Relaxed structures: BePt on amorphous SiO2

The learned potential PET-MAD made the oxide and the electrode by melting and quenching. DFT then relaxed the atoms toward forces of 0.1 eV/Å.

A periodic stack of oxide and electrode (Be53O68Pt52Si34), relaxed in r2SCAN:
207
Lattice="10.5 0 0 0 10.5 0 0 0 27.414" pbc="T T T"
O 6.61 4.214 0.06
Si 1.541 5.803 0.073
O 2.136 1.497 0.32
Si 1.224 2.858 0.387
O 1.803 4.323 0.681
O 5.498 7.892 0.697
O 7.901 10.102 0.66
O 1.706 9.371 0.75
O 1.135 6.805 1.263
O 0.023 2.681 1.493
Si 6.6 4.945 1.487
O 7.9 6.002 1.532
O 5.133 5.579 1.746
Si 1.872 8.129 1.808
Si 4.896 7.176 2.006
O 3.385 7.696 2.156
Si 8.263 10.374 2.231
O 9.875 10.306 2.3
O 7.731 1.298 2.862
O 7.186 4.203 2.858
Si 0.074 3.221 3.025
Si 8.372 5.371 2.998
O 7.737 9.076 3.03
O 1.679 0.619 3.145
O 9.811 4.649 3.153
O 1.135 8.547 3.18
O 1.654 3.259 3.429
O 5.711 7.518 3.352
Si 0.518 10.014 3.389
O 8.144 6.576 4.046
Si 7.167 7.893 3.953
O 3.765 1.719 4.139
Si 2.213 1.853 4.055
O 9.929 2.123 4.069
Si 7.555 1.91 4.43
O 6.027 2.334 4.622
O 10.467 10.196 4.913
O 7.817 0.522 5.261
Si 4.843 1.504 5.321
Si 10.484 1.247 5.391
O 8.16 3.154 5.447
O 5.298 10.436 5.435
O 1.53 1.709 5.531
O 7.035 8.449 5.456
Si 6.771 9.971 5.943
O 9.698 1.624 6.716
O 4.369 2.006 6.751
Si 8.748 2.971 6.983
Pt 2.762 5.621 7.443
O 6.982 10.004 7.523
Be 3.852 1.524 8.061
Be 0.601 5.723 8.081
Pt 5.348 4.695 8.327
Be 1.609 3.834 8.388
Be 2.487 7.679 8.387
Be 1.07 9.628 8.591
Be 7.052 0.452 8.665
Pt 1.497 1.431 8.676
Pt 7.707 7.853 8.727
Pt 7.244 2.808 8.824
Pt 9.816 3.97 8.842
Pt 4.902 7.523 8.861
Pt 3.307 9.841 8.957
Be 9.066 6.123 9.146
Pt 0.323 7.607 9.268
Pt 9.429 1.042 9.427
Be 6.652 6.019 9.435
Be 3.494 5.606 9.476
Be 9.42 9.319 9.723
Pt 3.32 3.19 9.767
Pt 5.271 1.275 10.157
Be 5.59 3.82 10.341
Be 5.24 9.341 10.282
Be 0.953 2.681 10.441
Be 2.782 1.006 10.474
Pt 1.334 5.066 10.502
Be 8.05 4.089 10.657
Pt 7.427 10.034 10.659
Pt 2.823 7.48 10.814
Be 7.611 1.812 10.947
Be 7.792 7.497 10.93
Pt 1.077 9.765 10.913
Be 5.089 7.037 11.026
Be 9.911 0.792 11.499
Be 0.586 7.485 11.532
Pt 9.417 5.878 11.705
Pt 9.681 3.07 11.831
Pt 3.96 4.897 11.751
Pt 6.716 5.547 11.765
Be 3.741 2.481 11.933
Pt 3.728 9.944 11.972
Pt 9.311 8.917 12.222
Be 5.855 0.426 12.353
Be 1.608 3.835 12.393
Pt 6.21 8.483 12.402
Pt 1.602 1.533 12.502
Pt 5.921 2.883 12.473
Be 2.24 8.496 12.874
Pt 8.127 1.027 13.105
Pt 1.496 6.118 13.213
Pt 4.127 7.054 13.382
Be 9.878 7.073 13.531
Be 10.258 0.116 13.582
Be 5.785 5.102 13.839
Pt 4.017 1.311 13.897
Be 8.037 5.968 13.88
Be 3.47 4.87 13.964
Pt 7.966 3.742 14.095
Be 8.004 8.89 14.094
Pt 0.255 3.913 14.3
Be 6.308 1.715 14.49
Pt 0.614 8.683 14.454
Be 2.408 2.756 14.691
Pt 6.014 9.98 14.71
Be 9.481 2.049 14.863
Pt 6.31 7.181 14.89
Pt 3.276 9.377 14.895
Be 2.636 7.034 15.031
Pt 1.091 0.924 15.272
Pt 4.997 3.524 15.295
Be 0.563 6.175 15.371
Pt 8.953 7.355 15.55
Pt 8.935 10.447 15.599
Be 4.609 5.855 15.654
Be 9.042 4.991 15.832
Be 6.754 5.137 15.931
Be 7.492 2.982 16.049
Pt 2.506 4.744 15.981
Be 4.539 0.668 16.076
Be 0.876 3.019 16.35
Be 4.668 8.442 16.426
Be 7.178 8.902 16.372
Be 0.006 9.266 16.65
Pt 6.745 1.077 16.917
Pt 1.66 7.727 16.898
Be 2.342 10.151 16.91
Pt 2.98 2.088 17.002
Pt 9.379 2.576 17.338
Pt 0.179 5.056 17.343
Be 4.386 4.249 17.406
Pt 3.901 6.52 17.642
Be 0.832 1.274 17.655
Be 10.13 7.189 17.721
Pt 8.006 6.093 17.809
Pt 6.672 3.682 17.943
Be 9.147 0.488 18.015
Be 5.006 2.02 17.982
Pt 8.636 8.85 18.087
Pt 4.396 10.243 18.074
Pt 6.041 8.061 18.196
Be 5.844 5.756 18.284
Pt 0.76 9.828 18.61
Be 6.786 10.093 18.615
Be 8.902 4.293 18.762
O 9.492 4.231 20.262
O 1.501 2.801 20.516
O 1.402 5.547 20.541
Si 0.631 4.134 20.799
O 2.73 0.347 21.474
O 2.691 7.974 21.546
Si 1.81 1.704 21.72
Si 2.139 6.42 21.762
O 9.895 8.505 21.84
O 0.318 0.979 21.881
Si 8.984 4.525 21.874
O 8.878 6.106 22.121
O 3.288 5.342 22.207
O 7.666 3.753 22.324
O 10.48 4.021 22.334
Si 2.613 9.438 22.344
Si 10.301 10.001 22.432
O 2.587 2.73 22.816
O 0.941 6.575 22.83
Si 9.933 7.164 22.788
O 5.103 3.49 23.033
O 8.858 10.322 23.069
Si 3.565 4.036 23.169
O 1.19 9.532 23.162
Si 6.635 3.208 23.486
O 3.688 9.575 23.546
O 6.984 1.627 23.688
Si 8.302 0.82 24.187
O 9.522 7.296 24.347
O 9.545 1.836 24.49
O 3.408 4.76 24.645
O 2.875 7.497 24.77
O 6.936 3.964 24.87
Si 3.263 9.079 25.04
Si 3.605 6.182 25.425
O 8.1 0.009 25.556
O 5.163 6.582 25.693
O 2.161 10.058 25.734
Si 9.56 6.802 25.902
O 4.531 9.12 26.028
Si 9.888 2.025 26.057
O 8.474 5.604 26.138
O 7.025 8.339 26.128
O 0.635 3.014 26.289
Si 7.708 4.177 26.276
O 0.457 6.069 26.312
Si 5.54 7.951 26.508
O 8.604 2.857 26.634
O 10.443 0.602 26.742
O 9.406 8.229 26.719
Si 8.177 9.328 26.677
O 3.005 6.139 26.916
Si 1.492 0.102 27.12

A periodic stack of oxide and electrode (Be53O68Pt52Si34), relaxed in r2SCAN:
207
Lattice="10.5 0 0 0 10.5 0 0 0 25.1062" pbc="T T T"
Si 6.448 4.836 0.472
Si 3.612 5.857 0.484
O 8.85 2.716 0.57
O 2.817 4.441 0.735
O 5.318 9.528 0.722
O 5.152 5.679 0.857
Si 4.006 10.481 0.946
O 7.867 9.772 0.963
O 0.506 5.49 1.14
Si 0.143 7.069 1.053
O 9.026 7.091 1.161
O 2.719 9.534 1.161
O 0.762 2.827 1.511
Si 1.469 4.302 1.63
O 3.04 6.89 1.554
O 7.486 4.882 1.716
Si 9.734 2.36 1.865
Si 2.48 8.271 2.135
O 4.112 0.992 2.239
O 0.87 7.978 2.205
O 9.571 0.782 2.287
Si 8.22 6.21 2.262
Si 8.151 10.449 2.412
O 7.083 1.119 2.796
O 7.043 7.094 2.904
O 9.151 3.292 3.057
O 1.755 4.453 3.228
O 9.36 5.913 3.379
O 3.347 8.633 3.431
O 5.454 2.983 3.452
Si 4.26 1.843 3.6
O 7.964 9.402 3.642
Si 6.605 1.968 4.072
O 2.85 2.302 4.206
Si 7.201 8.05 4.196
Si 1.758 3.478 4.508
Si 9.216 3.288 4.67
O 5.673 8.178 4.738
O 5.289 1.085 4.805
Si 4.019 8.106 4.817
O 0.286 2.851 4.876
O 7.847 2.419 5.012
Si 9.489 6.244 4.966
O 3.305 6.645 5.068
O 8.32 7.363 5.205
O 0.573 6.425 5.254
O 8.963 4.709 5.542
O 2.209 4.394 5.804
O 3.524 9.144 5.918
Si 2.047 6.162 6.039
Be 5.038 1.042 6.482
Be 2.309 3.508 7.232
Be 2.716 8.997 7.173
Be 8.772 4.836 7.306
Pt 2.731 0.999 7.558
Pt 0.185 1.565 7.673
Pt 4.616 2.998 7.721
Pt 0.343 9.317 7.72
Pt 6.872 1.457 8.025
Be 9.018 0.322 8.085
Pt 9.908 6.714 8.141
Pt 4.88 9.825 8.114
Be 4.773 5.282 8.224
Pt 6.617 6.765 8.208
Pt 2.254 6.982 8.158
Pt 7.547 9.22 8.173
Pt 0.156 4.078 8.3
Pt 6.894 4.111 8.589
Be 4.442 7.501 8.588
Be 8.846 2.624 8.787
Be 1.851 2.384 9.143
Be 4.222 1.287 9.18
Pt 2.793 4.523 9.253
Be 1.78 9.336 9.309
Be 9.366 8.597 9.409
Be 8.315 6.12 9.588
Be 6.189 0.219 9.746
Be 5.97 8.42 9.791
Be 0.133 0.977 9.895
Be 4.886 3.752 10.004
Be 0.514 5.451 9.992
Pt 8.45 0.515 10.374
Be 7.17 2.525 10.392
Pt 3.625 8.654 10.412
Pt 8.934 4.176 10.646
Pt 4.716 6.072 10.558
Pt 2.413 0.644 10.689
Be 6.739 4.916 10.814
Be 3.071 3.004 11.031
Be 1.636 7.605 10.995
Pt 0.22 9.415 11.106
Pt 5.013 1.786 11.199
Pt 0.83 2.867 11.181
Pt 7.116 7.142 11.312
Pt 9.88 6.811 11.379
Be 8.547 8.961 11.593
Pt 2.063 5.49 11.688
Pt 6.214 9.691 11.716
Be 9.14 2.238 11.953
Be 4.089 10.334 12.107
Be 7.088 1.195 12.267
Be 3.633 7.242 12.407
Be 0.848 0.816 12.466
Be 10.46 4.656 12.474
Be 8.192 5.492 12.561
Pt 4.239 4.07 12.721
Be 5.808 5.87 12.701
Pt 6.99 3.469 12.754
Pt 2.252 9.147 12.825
Be 2.052 3.469 13.081
Pt 9.092 0.148 13.151
Be 10.323 8.42 13.286
Pt 7.82 8.264 13.707
Pt 5.247 1.471 13.909
Pt 0.086 2.477 13.906
Be 8.141 1.955 14.034
Pt 4.731 9.102 13.955
Pt 1.832 6.59 14.149
Be 8.78 4.044 14.23
Pt 9.707 6.229 14.244
Be 6.827 10.296 14.25
Be 3.129 0.324 14.257
Pt 4.492 6.46 14.4
Be 5.601 3.718 14.664
Pt 7.039 5.765 14.709
Be 0.721 4.513 14.818
Be 3.103 4.743 14.806
Pt 0.765 10.172 14.832
Pt 2.798 2.51 15.046
Be 2.719 8.684 15.166
Be 6.2 7.983 15.366
Be 0.342 7.978 15.471
Be 9.545 1.369 15.662
Pt 8.505 9.869 15.831
Be 8.53 7.376 15.864
Pt 7.275 2.06 16.038
Be 4.835 2.107 16.182
Pt 5.667 10.384 16.295
Be 0.991 2.247 16.365
Pt 9.529 3.659 16.357
Pt 3.04 0.162 16.52
Be 7.069 4.213 16.487
Pt 4.616 4.486 16.537
Be 10.415 5.879 16.531
Pt 1.742 4.421 16.872
Pt 2.08 7.147 16.946
Pt 4.512 8.012 16.904
Be 6.032 6.298 17.008
Be 1.398 9.238 17.107
Pt 0.059 0.433 17.407
Pt 8.262 5.774 17.521
Be 7.404 0.271 17.641
Pt 10.026 7.925 17.618
Pt 7.173 8.291 17.616
Be 1.141 5.89 18.607
O 7.136 0.467 19.061
O 9.361 1.554 19.682
O 1.739 1.626 19.831
Si 6.738 8.12 19.882
O 6.15 6.603 20.088
Si 7.823 1.265 20.217
O 4.459 2.169 20.178
O 1.302 5.65 20.22
Si 0.233 1.753 20.474
O 7.055 2.669 20.501
Si 3.014 1.904 20.83
O 5.817 9.157 20.902
O 8.005 8.326 21.035
Si 5.585 2.91 21.101
O 0.087 3.292 21.059
O 5.259 4.48 21.231
Si 1.316 4.273 21.335
O 2.622 3.365 21.49
Si 6.142 5.805 21.465
O 7.753 0.422 21.627
O 0.246 0.6 21.586
Si 1.576 6.661 21.598
O 3.102 7.107 21.583
O 7.636 5.33 21.903
Si 7.122 9.435 21.882
O 3.176 0.762 21.958
O 0.635 7.877 22.024
O 1.28 5.351 22.542
O 5.407 2.301 22.614
O 5.483 6.791 22.596
Si 4.023 7.397 22.903
Si 0.165 0.33 23.155
O 3.867 8.983 23.23
O 7.819 2.66 23.3
Si 8.393 5.552 23.308
O 9.036 7.005 23.294
Si 3.13 10.432 23.339
Si 10.226 8.043 23.384
O 9.676 9.573 23.44
O 6.872 9.231 23.51
O 9.525 4.428 23.701
O 1.567 10.275 23.699
O 10.294 1.762 23.807
Si 6.36 2.336 23.906
Si 9.183 2.893 24.104
O 3.428 6.501 24.122
O 7.235 5.581 24.409
O 3.756 0.733 24.623
O 6.486 0.981 24.712
O 0.575 7.68 24.718
O 5.936 3.41 25.039
Si 6.664 9.92 24.973

A periodic stack of oxide and electrode (Be53O68Pt52Si34), relaxed in r2SCAN:
207
Lattice="10.5 0 0 0 10.5 0 0 0 27.087" pbc="T T T"
O 2.862 7.131 0.026
O 6.043 5.152 0.423
O 7.514 7.432 0.39
Si 3.973 8.186 0.544
Si 5.801 3.615 0.881
O 7.718 10.009 1.043
O 9.899 3.727 1.105
Si 0.755 4.632 1.092
O 7.268 3 1.163
Si 6.455 6.524 1.194
O 2.102 3.785 1.399
O 5.101 7.392 1.403
O 3.344 9.336 1.489
Si 8.686 3.038 1.938
O 3.108 1.472 2.008
O 4.739 3.613 2.121
O 9.101 1.503 2.227
Si 3.218 3.055 2.307
O 0.539 5.742 2.254
Si 8.43 0.039 2.381
O 7.18 6.097 2.588
Si 3.035 10.464 2.586
O 9.584 9.461 2.716
O 1.565 10.194 3.179
O 8.384 3.831 3.331
O 7.36 0.129 3.594
Si 0.338 9.32 3.717
Si 7.928 5.319 3.793
Si 0.365 6.236 3.777
O 4.103 10.401 3.799
O 2.903 3.399 3.863
O 0.752 7.79 3.869
O 9.312 6.046 4.254
O 5.406 7.474 4.601
O 1.478 5.494 4.694
O 0.524 1.929 4.814
Si 2.671 4.479 5.043
O 6.806 5.237 5.002
Si 7.163 0.28 5.191
O 10.367 9.886 5.17
Si 4.284 0.298 5.349
O 4.092 5.202 5.388
Si 5.459 6.045 5.39
O 5.744 1.036 5.483
Si 10.071 0.881 5.676
O 8.474 1.07 5.789
O 7.008 9.268 5.817
O 3.011 1.134 5.873
Si 1.69 2.043 5.998
Si 5.641 8.408 5.95
O 4.392 9.396 6.178
O 2.149 3.556 6.286
O 5.61 6.954 6.858
O 0.557 1.255 7.005
Pt 0.447 7.073 8.218
Pt 9.774 4.622 8.26
Be 5.466 7.083 8.496
Be 0.499 1.1 8.628
Pt 9.078 9.05 8.722
Pt 1.287 9.487 8.974
Be 1.275 5.185 9.09
Be 8.901 6.595 9.077
Be 7.77 4.385 9.319
Pt 6.482 9.032 9.309
Pt 3.846 9.04 9.435
Pt 9.262 2.316 9.518
Be 7.962 0.357 9.627
Be 2.569 0.82 9.683
Pt 1.429 2.924 9.722
Be 5.192 0.397 9.796
Pt 6.592 2.305 9.763
Be 2.048 7.338 9.945
Be 3.26 4.366 10.146
Pt 6.876 6.389 10.207
Be 10.408 8.122 10.228
Pt 4.174 6.369 10.289
Be 10.033 4.476 10.456
Pt 3.997 2.307 10.617
Be 5.565 4.406 10.79
Be 8.205 8.458 10.809
Be 2.246 9.501 11.044
Pt 9.835 10.437 11.161
Pt 1.516 5.497 11.307
Be 5.443 8.465 11.299
Be 8.191 1.746 11.434
Pt 9.315 6.513 11.472
Pt 7.817 4.237 11.666
Be 2.076 3.266 11.823
Pt 7.16 10.185 11.923
Pt 4.36 10.391 12.052
Pt 1.769 0.991 12.224
Pt 10.206 2.865 12.172
Pt 0.99 8.061 12.189
Pt 6.053 2.217 12.379
Be 3.067 6.966 12.415
Pt 3.85 4.548 12.644
Pt 5.447 6.762 12.839
Be 3.679 2.172 13.01
Be 10.488 5.074 13.004
Be 7.677 6.798 13.056
Be 9.066 9.268 13.055
Be 2.619 9.334 13.211
Be 9.873 0.921 13.318
Be 6.148 4.291 13.298
Be 8.189 2.78 13.462
Be 4.698 8.729 13.783
Be 5.713 0.42 13.874
Pt 1.703 3.432 14.065
Pt 1.655 6.342 14.306
Pt 9.55 7.422 14.268
Pt 6.89 8.729 14.319
Pt 0.643 9.725 14.288
Pt 8.468 4.893 14.391
Pt 3.519 0.532 14.709
Pt 7.809 0.809 14.67
Be 4.028 6.59 14.692
Be 1.294 1.34 14.763
Pt 5.131 2.657 14.914
Pt 9.849 2.558 15.12
Be 0.128 4.822 15.121
Pt 5.878 5.244 15.272
Pt 2.958 8.542 15.467
Be 9.188 9.408 15.536
Be 7.342 3.225 15.623
Be 7.617 6.827 15.596
Pt 3.296 4.599 15.815
Be 0.735 7.852 15.905
Be 5.158 9.78 15.932
Be 3.205 2.256 16.191
Be 6.283 1.346 16.418
Be 1.202 3.318 16.497
Be 8.987 4.834 16.648
Pt 5.523 7.595 16.553
Pt 0.28 0.499 16.737
Be 2.658 6.728 16.689
Be 2.473 0.043 16.822
Be 8.58 1.513 16.783
Be 5.15 3.532 17.032
Pt 7.438 9.697 16.967
Pt 0.769 5.504 17.123
Pt 9.265 7.382 17.079
Be 4.554 5.718 17.309
Pt 4.527 0.741 17.658
Pt 7.128 5.591 17.749
Be 3.787 8.878 17.697
Pt 7.112 2.87 18.025
Pt 9.931 3.188 17.98
Pt 1.494 8.707 17.984
Be 9.737 9.377 17.992
Pt 2.173 2.249 18.141
Be 2.761 4.471 18.083
Be 7.308 7.764 18.248
Be 6.621 0.697 18.638
Be 9.351 5.498 18.706
Pt 8.859 0.775 18.819
Pt 3.146 6.681 18.858
Pt 4.886 4.475 19.049
Be 5.42 6.753 19.034
Pt 5.594 9.025 18.968
O 9.601 6.147 19.991
Si 1.233 8.78 20.311
O 1.564 2.058 20.787
O 2.372 9.896 20.898
O 1.31 7.296 21.075
O 10.326 9.31 21.051
O 0.99 4.729 21.165
Si 0.154 6.135 21.163
Si 2.126 0.779 21.692
O 9.758 2.821 21.734
Si 0.808 3.229 21.678
O 8.786 0.407 22.337
O 7.184 2.683 22.263
O 3.371 1.489 22.495
Si 8.651 1.984 22.542
O 9.755 6.26 22.531
O 4.31 6.771 22.522
Si 10.132 10.009 22.491
O 0.932 0.449 22.768
O 7.148 7.173 22.79
O 3.908 4.19 23.035
O 1.494 3.174 23.166
Si 3.058 2.835 23.39
Si 8.407 6.312 23.408
Si 5.635 7.31 23.365
O 7.772 4.879 23.737
Si 3.978 5.66 23.72
Si 7.309 3.362 23.773
O 5.371 8.836 23.834
O 9.961 9.074 23.783
O 8.608 2.413 24.145
O 5.334 6.164 24.543
O 6.007 3.151 24.661
O 2.729 5.808 24.747
O 8.877 6.959 24.822
O 3.448 2.492 24.922
O 5.281 0.648 25.137
Si 9.966 8.129 25.082
O 0.954 7.581 25.338
Si 5.565 9.579 25.25
Si 4.957 2.188 25.411
O 7.09 9.359 25.698
Si 1.903 6.458 25.986
O 4.592 8.925 26.35
O 9.494 8.875 26.453
O 0.989 5.346 26.749
O 5.063 2.616 26.95
Si 7.961 8.903 26.965

A periodic stack of oxide and electrode (Be53O68Pt52Si34), relaxed in r2SCAN:
207
Lattice="10.5 0 0 0 10.5 0 0 0 27.8929" pbc="T T T"
O 5.379 2.134 0.296
Si 9.806 8.133 1.088
O 8.341 8.827 1.2
Si 6.848 9.451 1.326
O 3.318 1.066 1.353
Si 6.008 1.974 1.782
O 10.133 6.698 1.802
O 0.332 9.105 1.846
O 6.761 0.523 1.854
O 6.713 3.41 2.235
O 6.078 8.411 2.291
O 1.147 0.915 2.464
Si 2.67 1.401 2.814
O 2.206 6.453 2.894
O 4.839 2.274 2.97
Si 0.292 10.195 2.997
Si 0.586 6.301 3.07
O 4.406 4.93 3.155
Si 5.506 3.76 3.344
O 9.284 0.13 3.441
O 0.323 4.753 3.427
O 2.203 2.85 3.459
Si 5.896 7.981 3.813
O 3.35 0.413 3.934
Si 3.457 6.065 3.88
O 4.421 7.362 4.047
O 10.006 2.481 4.221
Si 0.831 3.414 4.179
O 0.114 7.278 4.289
O 7.019 6.95 4.415
O 1 9.694 4.368
Si 9.162 1.188 4.676
O 6.145 9.334 4.679
O 6.148 3.945 4.792
O 7.603 1.463 4.977
O 2.851 5.627 5.326
Si 3.67 0.424 5.52
O 1.221 3.683 5.728
O 4.865 1.531 5.752
Si 10.473 7.423 5.885
Si 0.864 10.232 5.88
O 9.957 0.535 5.976
Si 7.468 6.955 5.994
O 2.187 0.61 6.227
Si 6.465 1.479 6.151
O 8.912 7.662 6.207
Si 5.829 9.298 6.281
O 4.22 9.568 6.261
Si 6.343 4.29 6.366
Si 1.796 5.011 6.485
O 7.506 5.419 6.484
O 0.556 6.107 6.536
O 0.813 8.726 6.662
O 6.364 7.865 6.814
O 6.617 0.061 6.938
O 6.803 2.833 6.997
O 5.019 4.777 7.064
Be 4.155 4.631 8.226
Be 1.394 8.821 8.343
Pt 2.004 4.828 8.816
Pt 10.431 2.774 9.091
Pt 2.585 0.469 9.18
Pt 9.892 5.414 9.249
Be 2.282 2.729 9.307
Pt 10.393 10.375 9.277
Be 8.555 1.328 9.422
Be 4.324 2.073 9.504
Pt 6.556 2.672 9.566
Pt 3.625 8.538 9.637
Be 8.444 3.823 9.675
Be 9.602 8.144 9.696
Be 3.401 6.327 9.811
Pt 7.676 6.941 9.841
Pt 5.347 0.148 9.873
Be 5.967 8.522 10.002
Pt 1.205 7.279 10.107
Pt 4.204 4.16 10.435
Pt 7.941 9.772 10.421
Be 6.52 4.935 10.456
Be 0.974 1.421 10.63
Be 1.655 9.371 10.585
Pt 5.225 6.735 11.139
Be 7.274 1.314 11.182
Be 10.164 3.67 11.205
Be 2.073 3.948 11.241
Be 8.797 5.537 11.188
Be 3.711 10.034 11.351
Be 10.007 9.702 11.505
Pt 3.122 1.861 11.586
Be 5.442 2.532 11.556
Be 7.093 7.979 11.926
Pt 9.611 1.517 11.967
Pt 7.838 3.612 11.96
Be 3.231 5.838 12.077
Pt 9.474 7.54 12.092
Be 6.09 10.085 12.091
Pt 0.758 5.507 12.158
Be 5.322 4.833 12.451
Pt 1.337 10.441 12.535
Pt 2.911 8.122 12.57
Be 1.109 2.424 12.813
Pt 7.29 6.048 13.136
Pt 6.524 1.532 13.243
Be 0.768 8.197 13.229
Pt 8.269 9.857 13.174
Be 9.299 4.793 13.271
Pt 3.064 3.961 13.359
Pt 4.311 10.408 13.506
Be 4.418 2.182 13.906
Pt 4.375 6.264 14.132
Be 9.652 1.026 14.18
Be 0.375 6.209 14.32
Be 8.62 7.834 14.323
Pt 6.212 8.425 14.255
Be 2.103 9.576 14.409
Pt 5.931 3.981 14.494
Pt 2.19 1.473 14.65
Pt 0.596 3.919 14.644
Be 3.98 8.456 14.647
Pt 8.469 2.958 14.704
Pt 10.319 9.439 15.122
Be 2.599 5.189 15.242
Be 6.593 6.347 15.331
Pt 8.993 5.709 15.447
Pt 1.914 7.446 15.445
Be 7.648 10.028 15.409
Pt 6.2 1.397 15.839
Pt 3.815 3.052 16.073
Be 5.397 9.642 16.216
Pt 0.04 1.562 16.271
Be 4.852 5.135 16.286
Pt 3.029 9.879 16.411
Be 6.884 3.701 16.498
Be 9.604 3.698 16.588
Be 0.659 5.549 16.555
Be 10.452 7.676 16.623
Pt 8.272 8.043 16.645
Be 8.259 1.763 16.699
Be 1.64 3.456 16.68
Pt 4.566 7.41 16.674
Be 2.249 1.409 16.959
Be 9.338 10.083 17.237
Be 4.511 1.046 17.273
Pt 2.765 5.325 17.541
Pt 6.754 5.957 17.582
Be 9.121 5.864 17.794
Be 2.616 7.963 17.804
Pt 7.138 10.276 17.826
Be 6.381 8.117 17.983
Be 6.561 2.052 18.139
Pt 5.27 3.887 18.253
Pt 8.089 3.79 18.364
Pt 0.878 9.722 18.363
Pt 0.308 3.972 18.454
Pt 0.696 6.822 18.509
Pt 4.563 9.331 18.601
Pt 9.285 1.423 18.698
Be 2.873 0.363 18.799
Pt 2.651 2.632 18.774
Pt 4.928 1.362 19.415
Be 0.931 1.434 19.561
Be 7.187 0.722 19.91
Si 0.652 9.576 20.627
O 7.899 0.448 21.148
O 0.736 0.773 21.093
O 7.253 8.359 21.354
O 1.955 9.025 21.447
O 9.813 9.084 21.407
Si 8.3 9.553 21.798
O 5.615 6.228 21.915
O 3.043 6.684 21.892
O 4.644 8.701 21.971
Si 6.003 7.795 22.203
Si 3.087 8.265 22.28
O 1.444 2.885 22.358
O 3.708 4.255 22.525
Si 0.92 1.384 22.606
Si 4.205 5.788 22.604
Si 2.347 3.838 23.308
O 8.196 9.723 23.413
O 1.848 0.461 23.615
O 10.135 1.228 23.628
O 1.49 5.141 23.786
O 6.434 7.872 23.772
O 2.857 8.354 23.899
O 4.314 6.217 24.182
Si 7.321 8.982 24.539
O 2.719 3.016 24.65
Si 0.618 0.455 24.745
Si 3.533 7.377 25.021
O 10.432 6.713 25.238
Si 1.182 5.673 25.303
O 0.191 9.497 25.283
O 6.289 9.96 25.327
O 8.355 8.3 25.582
O 0.934 1.525 25.938
O 2.408 6.576 25.876
Si 9.939 8.145 25.853
Si 1.866 2.874 26.024
O 4.415 8.249 26.055
O 1.04 4.289 26.192
Si 5.206 9.6 26.486
O 4.135 0.293 26.777
O 2.931 2.649 27.211
O 10.202 8.048 27.433
Si 3.914 1.522 27.821
O 6.071 9.357 27.821
